Relaxed structures: Pmmn TaNi3(010) on P6/mmm VB2(10-11)

5 cells of TaNi3(010) on 8 of VB2(10-11), with [100] along [2-1-1-3]; the film is strained by +1.0% and −0.5% in the plane and +0.1% along its normal. The learned potential PET-MAD placed the film on the substrate, for up to three pairs of terminations. DFT then relaxed up to 6 Å on each side of the interface, with the rest of the substrate held and the rest of the film rigid, and the same atoms of each slab alone.

The strained slab of Pmmn TaNi3(010) alone (75 Ni and 25 Ta atoms), relaxed in r2SCAN+rVV10:
100
Lattice="1.4928 3.9666 0 -20.8991 7.9332 0 0 0 25.6" pbc="T T F"
Ni -0.754 2.135 7.183
Ni -4.933 3.721 7.183
Ni -9.113 5.308 7.183
Ni -13.293 6.894 7.183
Ni -17.473 8.481 7.183
Ta 1.277 3.632 7.342
Ta -2.903 5.219 7.342
Ta -7.083 6.806 7.342
Ta -11.263 8.392 7.342
Ta -15.442 9.979 7.342
Ni -2.774 2.904 8.387
Ni -0.745 4.399 8.43
Ni -6.954 4.491 8.387
Ni -4.925 5.986 8.431
Ni -11.134 6.077 8.387
Ni -9.105 7.572 8.43
Ni -15.314 7.664 8.387
Ni -13.285 9.159 8.431
Ni -19.494 9.251 8.387
Ni -17.465 10.746 8.43
Ta -0.666 2.103 9.642
Ta -4.845 3.69 9.642
Ta -9.025 5.277 9.642
Ta -13.205 6.864 9.642
Ta -17.385 8.45 9.642
Ni -2.719 5.152 9.697
Ni -6.899 6.738 9.697
Ni -11.079 8.325 9.697
Ni -15.259 9.912 9.697
Ni -19.439 11.498 9.697
Ni -2.781 2.908 10.947
Ni -6.961 4.494 10.947
Ni -11.141 6.081 10.947
Ni -15.321 7.668 10.947
Ni -19.5 9.254 10.947
Ni -0.721 4.391 10.961
Ni -4.901 5.978 10.961
Ni -9.081 7.564 10.961
Ni -13.261 9.151 10.961
Ni -17.441 10.738 10.961
Ni -0.783 2.148 12.205
Ta 1.341 3.61 12.224
Ni -4.963 3.734 12.205
Ta -2.838 5.197 12.224
Ni -9.143 5.321 12.205
Ta -7.018 6.783 12.224
Ni -13.323 6.908 12.205
Ta -11.198 8.37 12.224
Ni -17.503 8.494 12.205
Ta -15.378 9.956 12.224
Ni -2.786 2.912 13.475
Ni -0.713 4.387 13.476
Ni -6.966 4.498 13.475
Ni -4.893 5.974 13.476
Ni -11.146 6.085 13.475
Ni -9.073 7.56 13.476
Ni -15.326 7.671 13.475
Ni -13.253 9.147 13.476
Ni -19.505 9.258 13.475
Ni -17.433 10.733 13.476
Ni -2.717 5.152 14.727
Ni -6.897 6.738 14.727
Ni -11.077 8.325 14.727
Ni -15.257 9.912 14.727
Ni -19.436 11.498 14.727
Ta -0.668 2.105 14.757
Ta -4.848 3.692 14.757
Ta -9.028 5.279 14.757
Ta -13.208 6.865 14.757
Ta -17.387 8.452 14.757
Ni -2.787 2.911 15.95
Ni -0.707 4.387 15.955
Ni -6.967 4.497 15.95
Ni -4.887 5.973 15.955
Ni -11.147 6.084 15.95
Ni -9.066 7.56 15.955
Ni -15.327 7.671 15.95
Ni -13.246 9.147 15.955
Ni -19.506 9.257 15.95
Ni -17.426 10.733 15.955
Ta 1.353 3.607 17.224
Ta -2.827 5.194 17.224
Ta -7.007 6.78 17.224
Ta -11.186 8.367 17.224
Ta -15.366 9.954 17.224
Ni -0.787 2.149 17.319
Ni -4.967 3.736 17.319
Ni -9.146 5.322 17.319
Ni -13.326 6.909 17.319
Ni -17.506 8.496 17.319
Ni -2.802 2.916 18.363
Ni -0.749 4.401 18.384
Ni -6.982 4.502 18.363
Ni -4.928 5.988 18.384
Ni -11.162 6.089 18.363
Ni -9.108 7.575 18.384
Ni -15.342 7.676 18.363
Ni -13.288 9.161 18.384
Ni -19.522 9.262 18.363
Ni -17.468 10.748 18.384
